Relaxed structures: Fm-3m AcH2(110) on C2/m BaBiO3(10-1)

2 cells of AcH2(110) on 1 of BaBiO3(10-1), with [001] along [010]; the film is strained by +3.9% and +3.7% in the plane and −1.9% along its normal. The learned potential PET-MAD placed the film on the substrate, for up to three pairs of terminations. DFT then relaxed up to 6 Å on each side of the interface, with the rest of the substrate held and the rest of the film rigid, and the same atoms of each slab alone.

The interface (12 Ac, 16 Ba, 16 Bi, 24 H and 48 O atoms), relaxed in r2SCAN+rVV10:
116
Lattice="6.1331 0 0 0 8.6556 0 0 0 50.4" pbc="T T F"
O 1.49 0.097 7.223
O 5.371 4.506 7.244
Bi 3.507 4.467 8.061
O 3.311 2.231 8.184
Ba 0.278 2.336 8.18
Ba 0.275 6.613 8.275
Bi 3.131 0.16 8.401
O 3.291 6.722 8.493
O 5.064 0.221 9.232
O 1.375 4.226 9.83
O 4.391 4.359 10.02
O 2.088 0.281 10.18
O 0.04 6.57 10.977
Ba 3.066 2.462 11.323
Bi 6.121 4.487 11.329
Ba 3.079 6.559 11.344
Bi 0.064 0.116 11.357
O 6.054 2.412 11.703
O 1.487 4.775 12.826
O 4.646 4.775 12.826
O 1.579 8.407 12.962
O 4.554 8.407 12.962
O 3.067 2.17 13.991
Bi 3.067 0.09 14.443
Bi 3.067 4.418 14.443
Ba 0 6.59 14.402
Ba 0 2.246 14.483
O 3.067 6.667 14.895
O 1.579 0.429 15.924
O 4.554 0.429 15.924
O 1.487 4.061 16.059
O 4.646 4.061 16.059
O 0 6.479 17.088
Bi 0 0.072 17.541
Ba 3.067 2.245 17.5
Bi 0 4.4 17.541
Ba 3.067 6.555 17.581
O 0 2.321 17.993
O 1.487 4.739 19.022
O 4.646 4.739 19.022
O 1.579 8.371 19.157
O 4.554 8.371 19.157
O 3.067 2.133 20.186
Bi 3.067 0.054 20.638
Bi 3.067 4.382 20.638
Ba 0 6.554 20.598
Ba 0 2.209 20.679
O 3.067 6.63 21.09
O 1.579 0.393 22.119
O 4.554 0.393 22.119
O 1.487 4.025 22.255
O 4.646 4.025 22.255
O 0 6.443 23.284
Bi 0 0.036 23.736
Ba 3.067 2.209 23.695
Bi 0 4.364 23.736
Ba 3.067 6.519 23.777
O 0 2.285 24.188
O 1.487 4.702 25.217
O 4.646 4.702 25.217
O 1.579 8.335 25.353
O 4.554 8.335 25.353
O 3.473 2.201 26.296
Ba 0.036 2.158 26.723
Ba 6.119 6.538 26.681
Bi 3.209 4.309 26.838
Bi 3.127 0.041 26.871
O 3.219 6.519 27.45
O 5.218 4.252 28.067
O 5.544 0.081 28.187
O 1.854 4.091 29.419
O 1.978 0.09 29.861
Ba 2.993 6.421 29.943
Bi 6.027 4.251 30.034
Bi 6.076 8.635 30.182
O 0.354 6.376 30.708
O 0.026 2.128 30.944
Ba 2.86 2.214 30.91
H 4.524 4.599 32.759
O 1.379 4.23 33.053
H 1.35 8.641 33.133
Ac 0.155 6.286 33.164
H 4.803 8.373 33.157
Ac 5.99 2.263 33.347
O 3.528 2.111 33.47
Ac 3.062 4.109 34.793
Ac 3.143 0.156 34.928
H 4.516 6.518 35.128
H 5.794 4.3 35.214
H 1.676 6.481 35.173
H 1.514 2.076 35.346
H 4.631 1.97 35.6
H 1.579 4.256 37.209
Ac 6.122 6.309 37.181
H 4.661 8.54 37.191
H 1.539 8.588 37.162
Ac 0.035 2.132 37.328
H 4.598 4.26 37.305
Ac 3.092 4.233 39.247
Ac 3.092 8.561 39.247
H 1.592 2.07 39.284
H 4.577 2.07 39.283
H 1.592 6.398 39.284
H 4.577 6.397 39.283
Ac 0.025 2.067 41.329
H 1.508 4.23 41.318
H 4.665 4.233 41.318
Ac 0.025 6.394 41.329
H 1.508 8.558 41.318
H 4.665 8.56 41.318
Ac 3.091 4.229 43.187
Ac 3.091 8.557 43.187
H 1.712 2.065 43.259
H 4.464 2.067 43.25
H 1.712 6.393 43.259
H 4.464 6.395 43.25

The strained slab of Fm-3m AcH2(110) alone (12 Ac and 24 H atoms), relaxed in r2SCAN+rVV10:
36
Lattice="6.1331 0 0 0 8.6556 0 0 0 23.04" pbc="T T F"
H 1.502 0.027 6.495
H 4.902 0.027 6.491
H 1.502 4.355 6.495
H 4.902 4.355 6.491
Ac 0.136 2.192 6.606
Ac 0.136 6.519 6.606
Ac 3.202 0.028 8.41
H 1.714 2.191 8.448
H 4.69 2.191 8.447
Ac 3.202 4.355 8.41
H 1.714 6.519 8.448
H 4.69 6.519 8.447
H 1.64 0.029 10.495
H 4.765 0.029 10.494
Ac 0.136 2.193 10.512
H 1.64 4.357 10.495
H 4.765 4.357 10.494
Ac 0.136 6.521 10.512
Ac 3.205 0.03 12.499
H 1.705 2.195 12.536
H 4.689 2.194 12.534
Ac 3.205 4.357 12.499
H 1.705 6.522 12.536
H 4.689 6.522 12.534
H 1.621 0.027 14.57
H 4.777 0.029 14.569
Ac 0.137 2.191 14.581
H 1.621 4.355 14.57
H 4.777 4.357 14.569
Ac 0.137 6.519 14.581
Ac 3.204 0.025 16.439
Ac 3.204 4.353 16.439
H 1.825 2.189 16.51
H 4.577 2.191 16.502
H 1.825 6.517 16.51
H 4.577 6.519 16.502

The interface (12 Ac, 16 Ba, 16 Bi, 24 H and 48 O atoms), relaxed in r2SCAN+rVV10:
116
Lattice="6.1331 0 0 0 8.6556 0 0 0 50.4" pbc="T T F"
O 1.368 4.57 6.984
O 4.737 4.576 6.977
Bi 3.058 0.149 8.081
Ba 6.117 2.633 8.07
Bi 3.056 4.475 8.06
Ba 6.12 6.391 8.13
O 3.075 2.362 8.164
O 3.054 6.538 8.572
O 1.523 0.304 9.46
O 4.564 0.287 9.496
O 1.545 4.189 9.789
O 4.594 4.196 9.789
O 0.002 6.518 10.8
Ba 3.062 2.281 11.067
Bi 6.129 0.086 11.162
Bi 0 4.454 11.231
Ba 3.065 6.551 11.212
O 6.13 2.384 11.569
O 1.487 4.775 12.677
O 4.646 4.775 12.677
O 1.579 8.407 12.812
O 4.554 8.407 12.812
O 3.067 2.17 13.841
Bi 3.067 0.09 14.293
Ba 0 2.246 14.334
Bi 3.067 4.418 14.293
Ba 0 6.59 14.253
O 3.067 6.667 14.746
O 1.579 0.429 15.774
O 4.554 0.429 15.774
O 1.487 4.061 15.91
O 4.646 4.061 15.91
O 0 6.479 16.939
Bi 0 0.072 17.391
Ba 3.067 2.245 17.35
Bi 0 4.4 17.391
Ba 3.067 6.555 17.432
O 0 2.321 17.843
O 1.487 4.739 18.872
O 4.646 4.739 18.872
O 1.579 8.371 19.008
O 4.554 8.371 19.008
O 3.067 2.133 20.037
Ba 0 6.554 20.448
Bi 3.067 0.054 20.489
Ba 0 2.209 20.53
Bi 3.067 4.382 20.489
O 3.067 6.63 20.941
O 1.579 0.393 21.97
O 4.554 0.393 21.97
O 1.487 4.025 22.106
O 4.646 4.025 22.106
O 0 6.443 23.134
Ba 3.067 2.209 23.546
Bi 0 0.036 23.587
Bi 0 4.364 23.587
Ba 3.067 6.519 23.627
O 0 2.285 24.039
O 1.487 4.702 25.068
O 4.646 4.702 25.068
O 1.579 8.335 25.203
O 4.554 8.335 25.203
O 3.004 2.105 26.242
Ba 0.001 6.575 26.517
Bi 3.094 0.009 26.671
Ba 0.085 2.117 26.731
Bi 3.122 4.342 26.652
O 3.119 6.559 27.055
O 4.617 0.416 28.094
O 1.693 0.242 28.209
O 4.738 3.863 28.358
O 1.59 3.939 28.895
O 6.022 6.56 29.016
Ba 3.181 1.965 29.72
Ba 2.868 6.529 29.688
Bi 6.002 4.493 29.903
Bi 6.079 8.492 29.882
O 5.387 2.51 31.059
O 4.395 7.969 31.133
O 1.144 7.448 31.447
Ac 5.617 7.254 33.024
Ac 5.525 2.814 33.282
H 4.089 5.003 33.325
H 0.812 4.947 33.46
H 0.757 0.774 33.644
H 4.242 0.744 33.733
Ac 2.477 5.027 35.295
Ac 2.477 0.704 35.361
H 1.029 2.873 35.409
H 3.925 2.89 35.391
H 1.024 7.201 35.361
H 3.926 7.185 35.375
H 0.857 0.71 37.395
H 4.09 0.711 37.392
Ac 5.542 2.902 37.445
H 0.895 5.045 37.365
H 4.062 5.043 37.373
Ac 5.539 7.184 37.394
Ac 2.478 0.714 39.401
H 0.978 2.878 39.438
H 3.962 2.878 39.436
Ac 2.478 5.041 39.401
H 0.978 7.206 39.438
H 3.962 7.206 39.436
H 0.894 0.711 41.472
H 4.05 0.713 41.471
Ac 5.543 2.875 41.483
H 0.894 5.039 41.472
H 4.05 5.041 41.471
Ac 5.543 7.203 41.483
Ac 2.477 0.709 43.341
Ac 2.477 5.037 43.341
H 1.098 2.873 43.413
H 3.849 2.875 43.404
H 1.098 7.201 43.413
H 3.849 7.203 43.404
